Relaxed structures from a DFT study of Os on Ti's site at the prismatic ⟨a⟩ edge dislocation in Ti (P63/mmc)

They can include metastable forms and reference structures, such as a clean host or a free molecule. Learned potentials proposed many of the starting structures, and made any amorphous part.

The defect in the dipole's cell (OsTi647), relaxed in PBEsol with the first 420 atoms held:
648
Lattice="39.0903 0 0 1.3669 30.2865 0 0 0 9.1859" pbc="T T T"
Ti 23.411 1.481 0.001
Ti 20.424 1.571 0.001
Ti 2.349 1.72 0.001
Ti 17.387 1.731 0.001
Ti 5.351 1.794 0.001
Ti 8.366 1.8 0.001
Ti 11.387 1.804 0.001
Ti 14.396 1.802 0.001
Ti 24.913 3.932 0.001
Ti 27.893 3.876 0.001
Ti 21.937 4.013 0.001
Ti 36.849 3.979 0.001
Ti 0.764 4.079 0.001
Ti 18.945 4.115 0.001
Ti 3.854 4.269 0.001
Ti 6.862 4.295 0.001
Ti 9.87 4.295 0.001
Ti 12.877 4.305 0.001
Ti 15.878 4.289 0.001
Ti 26.432 6.398 0.001
Ti 29.382 6.362 0.001
Ti 32.337 6.375 0.001
Ti 35.302 6.436 0.001
Ti 23.477 6.478 0.001
Ti 38.282 6.525 0.001
Ti 2.228 6.642 0.002
Ti 20.506 6.574 0.001
Ti 17.483 6.685 0.001
Ti 5.391 6.898 0.001
Ti 8.375 6.884 0.002
Ti 11.351 6.891 0.001
Ti 14.333 6.92 0.001
Ti 27.943 8.894 0.002
Ti 30.827 8.877 0.002
Ti 33.71 8.913 0.002
Ti 25.071 8.961 0.001
Ti 36.578 9 0.001
Ti 22.211 9.059 0.001
Ti 39.423 9.109 0.001
Ti 19.377 9.171 0.001
Ti 3.113 9.296 0.001
Ti 16.602 9.344 0.001
Ti 5.839 9.607 0.001
Ti 8.523 9.632 0
Ti 11.192 9.638 0.001
Ti 13.875 9.627 0
Ti 29.385 11.42 0.002
Ti 32.224 11.43 0.001
Ti 26.554 11.479 0.002
Ti 35.054 11.508 0.001
Ti 23.729 11.575 0.001
Ti 37.869 11.627 0.001
Ti 20.923 11.703 0.001
Ti 1.561 11.802 0.001
Ti 18.141 11.864 0.001
Ti 4.327 12.024 0.001
Ti 15.372 12.058 0
Ti 7.117 12.158 0
Ti 9.85 12.176 0
Ti 12.583 12.172 0
Ti 25.189 14.102 0.001
Ti 22.401 14.231 0.001
Ti 19.621 14.385 0.001
Ti 2.85 14.49 0
Ti 16.836 14.532 0
Ti 5.649 14.619 0
Ti 14.035 14.642 0
Ti 8.451 14.713 0
Ti 11.234 14.721 0
Ti 23.858 16.759 0.001
Ti 21.082 16.904 0.001
Ti 18.288 17.035 0.001
Ti 15.478 17.134 0
Ti 7.008 17.199 0
Ti 12.66 17.216 0
Ti 9.834 17.254 0
Ti 22.557 19.407 0.001
Ti 19.756 19.527 0.001
Ti 16.933 19.626 0.001
Ti 8.393 19.742 0
Ti 14.098 19.705 0
Ti 11.25 19.751 0
Ti 21.252 21.999 0.001
Ti 18.423 22.095 0.001
Ti 6.919 22.209 0
Ti 9.806 22.24 0
Ti 12.693 22.23 0
Ti 15.567 22.177 0
Ti 17.145 24.63 0.001
Ti 20.098 24.551 0.001
Ti 8.299 24.703 0.001
Ti 11.252 24.716 0.001
Ti 14.201 24.69 0
Ti 21.702 26.948 0.001
Ti 6.763 27.138 0.001
Ti 15.732 27.129 0.001
Ti 18.709 27.059 0.001
Ti 9.754 27.17 0.001
Ti 12.748 27.167 0.001
Ti 23.264 29.322 0.001
Ti 20.234 29.476 0.001
Ti 5.241 29.573 0.001
Ti 8.236 29.614 0.001
Ti 11.249 29.623 0.001
Ti 14.257 29.614 0.001
Ti 17.243 29.571 0.001
Ti 21.884 0.766 2.297
Ti 18.854 0.921 2.297
Ti 3.864 1.004 2.298
Ti 6.856 1.041 2.298
Ti 9.875 1.048 2.298
Ti 12.889 1.037 2.298
Ti 15.872 0.995 2.297
Ti 26.385 3.129 2.298
Ti 23.403 3.187 2.298
Ti 20.412 3.292 2.297
Ti 38.373 3.281 2.298
Ti 2.346 3.454 2.298
Ti 5.339 3.489 2.298
Ti 8.357 3.471 2.298
Ti 11.383 3.473 2.298
Ti 14.395 3.491 2.297
Ti 17.376 3.454 2.297
Ti 24.949 5.619 2.298
Ti 27.9 5.572 2.298
Ti 30.854 5.567 2.298
Ti 33.814 5.604 2.298
Ti 22 5.694 2.297
Ti 36.776 5.669 2.298
Ti 0.678 5.772 2.298
Ti 19.022 5.796 2.297
Ti 3.771 5.925 2.298
Ti 6.843 5.861 2.298
Ti 9.865 5.852 2.298
Ti 12.887 5.869 2.298
Ti 15.95 5.94 2.297
Ti 29.377 8.042 2.298
Ti 23.627 8.146 2.298
Ti 26.494 8.072 2.298
Ti 32.266 8.056 2.298
Ti 35.148 8.111 2.298
Ti 20.787 8.239 2.297
Ti 38.002 8.199 2.298
Ti 1.756 8.311 2.298
Ti 7.156 8.42 2.299
Ti 9.861 8.409 2.297
Ti 12.566 8.43 2.298
Ti 17.958 8.35 2.297
Ti 4.507 8.522 2.297
Ti 15.214 8.545 2.297
Ti 27.948 10.547 2.298
Ti 30.805 10.533 2.298
Ti 25.107 10.613 2.298
Ti 33.66 10.571 2.298
Ti 22.278 10.708 2.297
Ti 36.501 10.655 2.298
Ti 19.467 10.822 2.297
Ti 39.325 10.765 2.298
Ti 3.027 10.933 2.298
Ti 8.491 11.031 2.296
Ti 11.216 11.036 2.297
Ti 16.682 10.976 2.297
Ti 5.783 11.106 2.297
Ti 13.925 11.126 2.296
Ti 26.55 13.103 2.298
Ti 23.738 13.198 2.298
Ti 20.94 13.322 2.297
Ti 1.539 13.408 2.297
Ti 18.159 13.468 2.297
Ti 4.312 13.583 2.297
Ti 15.382 13.616 2.296
Ti 7.101 13.678 2.296
Ti 9.845 13.676 2.296
Ti 12.59 13.691 2.296
Ti 25.184 15.696 2.298
Ti 22.398 15.835 2.297
Ti 19.62 15.993 2.297
Ti 16.836 16.133 2.297
Ti 5.642 16.208 2.297
Ti 14.029 16.231 2.296
Ti 8.444 16.283 2.297
Ti 11.225 16.29 2.296
Ti 21.103 18.517 2.297
Ti 18.306 18.656 2.297
Ti 6.988 18.82 2.297
Ti 12.653 18.835 2.297
Ti 15.484 18.76 2.297
Ti 9.82 18.866 2.297
Ti 19.839 21.173 2.297
Ti 16.987 21.277 2.297
Ti 8.358 21.395 2.297
Ti 11.242 21.402 2.297
Ti 14.12 21.357 2.297
Ti 21.61 23.662 2.297
Ti 15.668 23.847 2.297
Ti 18.626 23.76 2.297
Ti 6.816 23.886 2.297
Ti 9.772 23.919 2.297
Ti 12.721 23.905 2.297
Ti 20.179 26.227 2.297
Ti 17.201 26.312 2.297
Ti 8.265 26.399 2.297
Ti 11.247 26.414 2.297
Ti 14.226 26.38 2.297
Ti 21.695 28.668 2.297
Ti 6.75 28.849 2.297
Ti 15.731 28.833 2.297
Ti 18.706 28.764 2.297
Ti 9.744 28.885 2.297
Ti 12.745 28.879 2.297
Ti 23.411 1.481 4.594
Ti 20.424 1.571 4.594
Ti 2.349 1.72 4.594
Ti 17.387 1.73 4.594
Ti 5.351 1.794 4.594
Ti 8.366 1.8 4.594
Ti 11.387 1.803 4.594
Ti 14.396 1.802 4.594
Ti 24.913 3.932 4.594
Ti 27.893 3.875 4.594
Ti 21.937 4.013 4.594
Ti 36.849 3.979 4.594
Ti 0.764 4.079 4.594
Ti 18.945 4.115 4.594
Ti 3.854 4.269 4.594
Ti 6.862 4.295 4.594
Ti 9.87 4.295 4.594
Ti 12.877 4.305 4.594
Ti 15.878 4.289 4.594
Ti 26.432 6.398 4.594
Ti 29.382 6.362 4.594
Ti 32.337 6.375 4.594
Ti 35.302 6.436 4.594
Ti 23.477 6.478 4.594
Ti 38.282 6.525 4.594
Ti 2.228 6.642 4.595
Ti 20.506 6.574 4.594
Ti 17.483 6.685 4.594
Ti 5.39 6.898 4.594
Ti 8.375 6.884 4.595
Ti 11.351 6.89 4.594
Ti 14.332 6.92 4.594
Ti 27.943 8.894 4.594
Ti 30.827 8.877 4.595
Ti 33.71 8.913 4.595
Ti 25.071 8.961 4.594
Ti 36.578 9 4.594
Ti 22.211 9.059 4.594
Ti 39.423 9.109 4.594
Ti 19.377 9.171 4.594
Ti 3.113 9.296 4.594
Ti 16.602 9.344 4.594
Ti 5.839 9.607 4.594
Ti 8.523 9.632 4.593
Ti 11.192 9.638 4.594
Ti 13.875 9.628 4.593
Ti 29.385 11.419 4.595
Ti 32.224 11.43 4.594
Ti 26.554 11.479 4.594
Ti 35.054 11.508 4.594
Ti 23.729 11.575 4.594
Ti 37.869 11.626 4.594
Ti 20.923 11.703 4.594
Ti 1.561 11.802 4.594
Ti 18.142 11.864 4.594
Ti 4.327 12.024 4.593
Ti 15.372 12.058 4.593
Ti 7.117 12.158 4.593
Ti 9.85 12.176 4.593
Ti 12.583 12.172 4.593
Ti 25.189 14.102 4.594
Ti 22.401 14.23 4.594
Ti 19.621 14.385 4.594
Ti 2.85 14.49 4.593
Ti 16.836 14.532 4.593
Ti 5.649 14.619 4.593
Ti 14.035 14.642 4.593
Ti 8.451 14.714 4.593
Ti 11.234 14.721 4.593
Ti 23.858 16.759 4.594
Ti 21.082 16.904 4.594
Ti 18.288 17.035 4.594
Ti 15.478 17.134 4.593
Ti 7.008 17.199 4.593
Ti 12.66 17.216 4.593
Ti 9.834 17.254 4.593
Ti 22.557 19.407 4.594
Ti 19.756 19.527 4.594
Ti 16.933 19.626 4.593
Ti 8.393 19.742 4.593
Ti 14.098 19.705 4.593
Ti 11.25 19.751 4.593
Ti 21.252 21.999 4.594
Ti 18.423 22.095 4.593
Ti 6.919 22.209 4.593
Ti 9.806 22.24 4.593
Ti 12.693 22.23 4.593
Ti 15.567 22.177 4.593
Ti 17.145 24.63 4.593
Ti 20.098 24.551 4.594
Ti 8.299 24.703 4.593
Ti 11.252 24.716 4.593
Ti 14.201 24.69 4.593
Ti 21.702 26.948 4.594
Ti 6.763 27.138 4.594
Ti 15.732 27.129 4.594
Ti 18.709 27.059 4.594
Ti 9.754 27.17 4.594
Ti 12.748 27.167 4.594
Ti 23.264 29.322 4.594
Ti 20.234 29.476 4.594
Ti 5.241 29.573 4.594
Ti 8.236 29.614 4.594
Ti 11.249 29.623 4.594
Ti 14.257 29.615 4.594
Ti 17.243 29.571 4.594
Ti 21.884 0.766 6.89
Ti 18.854 0.92 6.89
Ti 3.864 1.004 6.89
Ti 6.856 1.041 6.891
Ti 9.875 1.048 6.891
Ti 12.889 1.037 6.89
Ti 15.872 0.995 6.89
Ti 26.385 3.129 6.891
Ti 23.403 3.187 6.89
Ti 20.412 3.292 6.89
Ti 38.373 3.281 6.891
Ti 2.346 3.454 6.891
Ti 5.339 3.489 6.891
Ti 8.357 3.471 6.891
Ti 11.383 3.473 6.891
Ti 14.395 3.491 6.89
Ti 17.376 3.454 6.89
Ti 24.949 5.619 6.891
Ti 27.901 5.572 6.891
Ti 30.854 5.567 6.891
Ti 33.814 5.604 6.891
Ti 22 5.694 6.89
Ti 36.776 5.669 6.891
Ti 0.678 5.773 6.891
Ti 19.022 5.796 6.89
Ti 3.771 5.925 6.891
Ti 6.843 5.861 6.89
Ti 9.865 5.852 6.891
Ti 12.887 5.869 6.891
Ti 15.95 5.94 6.89
Ti 29.377 8.042 6.891
Ti 23.627 8.146 6.891
Ti 26.494 8.072 6.891
Ti 32.266 8.056 6.891
Ti 35.148 8.111 6.891
Ti 20.787 8.239 6.89
Ti 38.002 8.199 6.891
Ti 1.756 8.311 6.891
Ti 7.156 8.42 6.893
Ti 9.861 8.409 6.89
Ti 12.566 8.43 6.89
Ti 17.958 8.35 6.89
Ti 4.507 8.522 6.89
Ti 15.214 8.545 6.89
Ti 27.948 10.547 6.891
Ti 30.805 10.533 6.891
Ti 25.107 10.613 6.891
Ti 33.66 10.571 6.891
Ti 22.278 10.708 6.89
Ti 36.501 10.655 6.891
Ti 19.467 10.822 6.89
Ti 39.325 10.765 6.891
Ti 3.027 10.933 6.891
Ti 8.491 11.031 6.889
Ti 11.216 11.037 6.89
Ti 16.682 10.977 6.89
Ti 5.783 11.106 6.89
Ti 13.925 11.126 6.889
Ti 26.55 13.103 6.891
Ti 23.738 13.198 6.891
Ti 20.94 13.322 6.89
Ti 1.539 13.408 6.89
Ti 18.159 13.468 6.89
Ti 4.312 13.583 6.89
Ti 15.382 13.616 6.889
Ti 7.101 13.678 6.889
Ti 9.845 13.676 6.89
Ti 12.59 13.691 6.889
Ti 25.184 15.696 6.891
Ti 22.398 15.835 6.89
Ti 19.62 15.993 6.89
Ti 16.835 16.133 6.89
Ti 5.642 16.209 6.89
Ti 14.029 16.231 6.89
Ti 8.444 16.283 6.89
Ti 11.226 16.29 6.89
Ti 21.103 18.517 6.89
Ti 18.306 18.656 6.89
Ti 6.988 18.82 6.89
Ti 12.653 18.835 6.89
Ti 15.484 18.76 6.89
Ti 9.82 18.866 6.89
Ti 19.839 21.173 6.89
Ti 16.987 21.277 6.89
Ti 8.358 21.395 6.89
Ti 11.242 21.402 6.89
Ti 14.12 21.357 6.89
Ti 21.61 23.662 6.89
Ti 15.668 23.847 6.89
Ti 18.626 23.76 6.89
Ti 6.816 23.886 6.89
Ti 9.772 23.919 6.89
Ti 12.721 23.905 6.89
Ti 20.179 26.227 6.89
Ti 17.201 26.312 6.89
Ti 8.265 26.399 6.89
Ti 11.247 26.414 6.89
Ti 14.226 26.38 6.89
Ti 21.695 28.668 6.89
Ti 6.75 28.849 6.89
Ti 15.731 28.832 6.89
Ti 18.706 28.764 6.89
Ti 9.744 28.885 6.89
Ti 12.745 28.879 6.89
Ti 29.386 1.393 0.006
Ti 32.386 1.416 0.003
Ti 38.382 1.555 0.007
Ti 33.861 3.91 0.009
Ti 27.995 14.014 0.003
Ti 30.796 13.988 0.003
Ti 36.377 14.152 0.005
Ti 26.634 16.624 0.004
Ti 29.412 16.577 0
Ti 32.162 16.615 0.005
Ti 37.678 16.82 0
Ti 1.382 16.977 0.009
Ti 28.06 19.161 0.005
Ti 30.776 19.229 0.026
Ti 5.545 19.676 0.005
Ti 26.745 21.756 0.007
Ti 29.375 21.838 0.009
Ti 24.049 21.881 -0.001
Ti 1.179 22.036 0.032
Ti 23.102 24.45 0.002
Ti 26.278 24.355 0.001
Ti 5.35 24.652 0.008
Ti 30.804 26.759 0.045
Ti 33.804 26.831 0.01
Ti 39.836 26.948 0.031
Ti 26.256 29.245 0.006
Ti 29.264 29.211 0.014
Ti 35.289 29.276 0.049
Ti 36.196 19.313 0.054
Ti 32.033 21.884 0.065
Ti 35.533 24.428 0.244
Ti 30.885 0.645 2.298
Ti 24.878 0.683 2.297
Ti 27.869 0.654 2.298
Ti 33.906 0.734 2.298
Ti 36.895 0.766 2.298
Ti 0.871 0.924 2.298
Ti 29.38 3.11 2.298
Ti 32.354 3.132 2.298
Ti 35.378 3.183 2.298
Ti 29.376 13.044 2.298
Ti 32.207 13.049 2.298
Ti 35.03 13.13 2.297
Ti 37.841 13.252 2.298
Ti 27.988 15.597 2.298
Ti 30.786 15.562 2.298
Ti 33.575 15.605 2.298
Ti 36.368 15.749 2.297
Ti 39.146 15.913 2.297
Ti 2.842 16.084 2.297
Ti 29.409 18.094 2.297
Ti 32.166 18.122 2.297
Ti 26.636 18.161 2.298
Ti 34.859 18.214 2.298
Ti 23.872 18.337 2.297
Ti 37.669 18.422 2.297
Ti 1.342 18.611 2.297
Ti 4.152 18.72 2.297
Ti 28.079 20.618 2.298
Ti 33.43 20.608 2.298
Ti 30.746 20.685 2.296
Ti 25.379 20.831 2.297
Ti 36 21.046 2.297
Ti 22.645 21.052 2.297
Ti 38.82 21.059 2.297
Ti 2.621 21.217 2.297
Ti 5.478 21.336 2.297
Ti 33.779 23.33 2.298
Ti 27.834 23.362 2.298
Ti 24.688 23.544 2.298
Ti 30.801 23.452 2.3
Ti 37.165 23.474 2.296
Ti 40.009 23.75 2.296
Ti 3.854 23.803 2.297
Ti 32.327 25.866 2.297
Ti 26.24 25.993 2.298
Ti 29.23 25.965 2.298
Ti 23.177 26.123 2.297
Ti 38.254 26.1 2.297
Ti 35.305 26.201 2.298
Ti 2.309 26.253 2.297
Ti 5.277 26.35 2.297
Ti 24.723 28.515 2.297
Ti 27.739 28.46 2.297
Ti 30.799 28.47 2.298
Ti 33.703 28.512 2.298
Ti 36.867 28.544 2.297
Ti 39.838 28.706 2.297
Ti 3.754 28.783 2.297
Ti 35.537 24.428 4.35
Ti 36.195 19.313 4.54
Ti 32.031 21.883 4.535
Ti 35.289 29.277 4.546
Ti 26.395 1.411 4.599
Ti 29.387 1.393 4.589
Ti 32.386 1.416 4.592
Ti 35.382 1.475 4.602
Ti 38.382 1.556 4.588
Ti 30.872 3.87 4.602
Ti 33.861 3.91 4.586
Ti 27.995 14.014 4.593
Ti 30.796 13.988 4.593
Ti 33.584 14.038 4.597
Ti 36.376 14.152 4.59
Ti 39.159 14.314 4.596
Ti 26.634 16.624 4.592
Ti 29.412 16.577 4.595
Ti 32.162 16.615 4.59
Ti 34.906 16.677 4.598
Ti 37.678 16.82 4.594
Ti 1.382 16.977 4.585
Ti 4.188 17.099 4.596
Ti 28.06 19.161 4.591
Ti 30.775 19.226 4.567
Ti 25.327 19.259 4.599
Ti 38.987 19.443 4.611
Ti 2.709 19.581 4.602
Ti 5.545 19.676 4.588
Ti 26.745 21.756 4.583
Ti 29.375 21.838 4.585
Ti 24.049 21.881 4.595
Ti 37.449 21.889 4.633
Ti 1.179 22.037 4.562
Ti 4.038 22.135 4.596
Ti 23.102 24.449 4.592
Ti 26.277 24.354 4.594
Ti 29.39 24.4 4.615
Ti 38.521 24.444 4.632
Ti 2.404 24.57 4.61
Ti 5.35 24.652 4.587
Ti 24.754 26.78 4.599
Ti 27.773 26.772 4.604
Ti 30.804 26.758 4.551
Ti 33.803 26.831 4.585
Ti 39.836 26.949 4.564
Ti 3.77 27.074 4.601
Ti 26.256 29.245 4.589
Ti 29.264 29.211 4.581
Ti 32.269 29.235 4.638
Ti 38.278 29.328 4.619
Ti 2.226 29.467 4.602
Ti 33.496 19.3 4.658
Ti 36.786 26.824 4.665
Ti 34.724 22.011 4.763
Ti 32.635 24.385 4.785
Ti 27.889 0.643 6.891
Ti 24.871 0.679 6.891
Ti 30.888 0.683 6.891
Ti 33.892 0.67 6.891
Ti 36.916 0.779 6.89
Ti 0.853 0.928 6.89
Ti 29.369 3.103 6.891
Ti 32.39 3.128 6.891
Ti 35.36 3.186 6.891
Ti 29.376 13.043 6.891
Ti 32.207 13.048 6.891
Ti 35.031 13.133 6.891
Ti 37.837 13.253 6.89
Ti 27.983 15.59 6.891
Ti 30.789 15.557 6.891
Ti 33.571 15.618 6.891
Ti 36.367 15.736 6.89
Ti 39.151 15.924 6.89
Ti 2.835 16.084 6.89
Ti 29.405 18.083 6.89
Ti 32.122 18.109 6.89
Ti 26.635 18.151 6.891
Ti 34.9 18.22 6.891
Ti 23.869 18.34 6.89
Ti 37.637 18.409 6.89
Ti 1.349 18.577 6.89
Ti 4.164 18.732 6.89
Ti 28.058 20.604 6.892
Ti 30.691 20.57 6.888
Ti 25.385 20.849 6.89
Ti 36.057 20.803 6.89
Ti 33.26 20.914 6.892
Ti 22.645 21.05 6.89
Ti 38.877 21.109 6.89
Ti 2.594 21.247 6.89
Ti 5.476 21.324 6.89
Ti 27.844 23.348 6.891
Ti 30.858 23.297 6.89
Os 33.872 23.356 6.89
Ti 36.767 23.507 6.89
Ti 24.686 23.554 6.891
Ti 39.975 23.664 6.89
Ti 3.881 23.813 6.89
Ti 35.05 25.743 6.89
Ti 26.262 25.979 6.891
Ti 29.283 25.968 6.891
Ti 23.172 26.122 6.89
Ti 32.223 26.087 6.89
Ti 38.364 26.117 6.889
Ti 2.257 26.264 6.89
Ti 5.274 26.336 6.89
Ti 24.734 28.515 6.89
Ti 27.732 28.482 6.89
Ti 30.719 28.453 6.89
Ti 33.85 28.478 6.891
Ti 36.727 28.54 6.891
Ti 39.821 28.647 6.891
Ti 3.769 28.789 6.89
Ti 34.725 22.011 9.018
Ti 32.632 24.384 8.996
Ti 33.497 19.3 9.124
Ti 37.45 21.888 9.147
Ti 38.52 24.445 9.147
Ti 36.787 26.824 9.115
Ti 32.269 29.235 9.143
Ti 26.396 1.411 9.183
Ti 35.383 1.475 9.179
Ti 30.872 3.87 9.18
Ti 33.584 14.038 9.184
Ti 39.159 14.314 9.185
Ti 34.906 16.677 9.183
Ti 4.188 17.099 9.183
Ti 25.327 19.259 9.182
Ti 38.987 19.443 9.169
Ti 2.71 19.581 9.178
Ti 4.038 22.135 9.184
Ti 29.392 24.4 9.167
Ti 2.404 24.57 9.17
Ti 24.754 26.78 9.182
Ti 27.773 26.772 9.177
Ti 3.77 27.074 9.179
Ti 38.277 29.328 9.163
Ti 2.227 29.467 9.179
